Relaxed crystal structures

WRu15Si16 (Fm-3m), relaxed in r2SCAN:
{"group": "Fm-3m", "cell": {"a": 11.683}, "sites": [["W", "4a", 0, 0, 0], ["Ru", "4b", 0.5, 0.5, 0.5], ["Ru", "8c", 0.25, 0.25, 0.25], ["Ru", "24d", 0, 0.25, 0.25], ["Ru", "24e", 0.2545, 0, 0], ["Si", "32f", 0.1249, 0.1249, 0.1249], ["Si", "32f", 0.3758, 0.3758, 0.3758]]}

NiRu15Si16 (Fm-3m), relaxed in r2SCAN:
{"group": "Fm-3m", "cell": {"a": 11.639}, "sites": [["Ni", "4a", 0, 0, 0], ["Ru", "4b", 0.5, 0.5, 0.5], ["Ru", "8c", 0.25, 0.25, 0.25], ["Ru", "24d", 0, 0.25, 0.25], ["Ru", "24e", 0.2491, 0, 0], ["Si", "32f", 0.1236, 0.1236, 0.1236], ["Si", "32f", 0.3746, 0.3746, 0.3746]]}

Ru15IrSi16 (Fm-3m), relaxed in r2SCAN:
{"group": "Fm-3m", "cell": {"a": 11.674}, "sites": [["Ir", "4a", 0, 0, 0], ["Ru", "4b", 0.5, 0.5, 0.5], ["Ru", "8c", 0.25, 0.25, 0.25], ["Ru", "24d", 0, 0.25, 0.25], ["Ru", "24e", 0.2491, 0, 0], ["Si", "32f", 0.1265, 0.1265, 0.1265], ["Si", "32f", 0.3752, 0.3752, 0.3752]]}

CoRu15Si16 (Fm-3m), relaxed in r2SCAN:
{"group": "Fm-3m", "cell": {"a": 11.629}, "sites": [["Co", "4a", 0, 0, 0], ["Ru", "4b", 0.5, 0.5, 0.5], ["Ru", "8c", 0.25, 0.25, 0.25], ["Ru", "24d", 0, 0.25, 0.25], ["Ru", "24e", 0.2492, 0, 0], ["Si", "32f", 0.1228, 0.1228, 0.1228], ["Si", "32f", 0.3744, 0.3744, 0.3744]]}

Ru15RhSi16 (Fm-3m), relaxed in r2SCAN:
{"group": "Fm-3m", "cell": {"a": 11.669}, "sites": [["Rh", "4a", 0, 0, 0], ["Ru", "4b", 0.5, 0.5, 0.5], ["Ru", "8c", 0.25, 0.25, 0.25], ["Ru", "24d", 0, 0.25, 0.25], ["Ru", "24e", 0.2489, 0, 0], ["Si", "32f", 0.1262, 0.1262, 0.1262], ["Si", "32f", 0.3751, 0.3751, 0.3751]]}
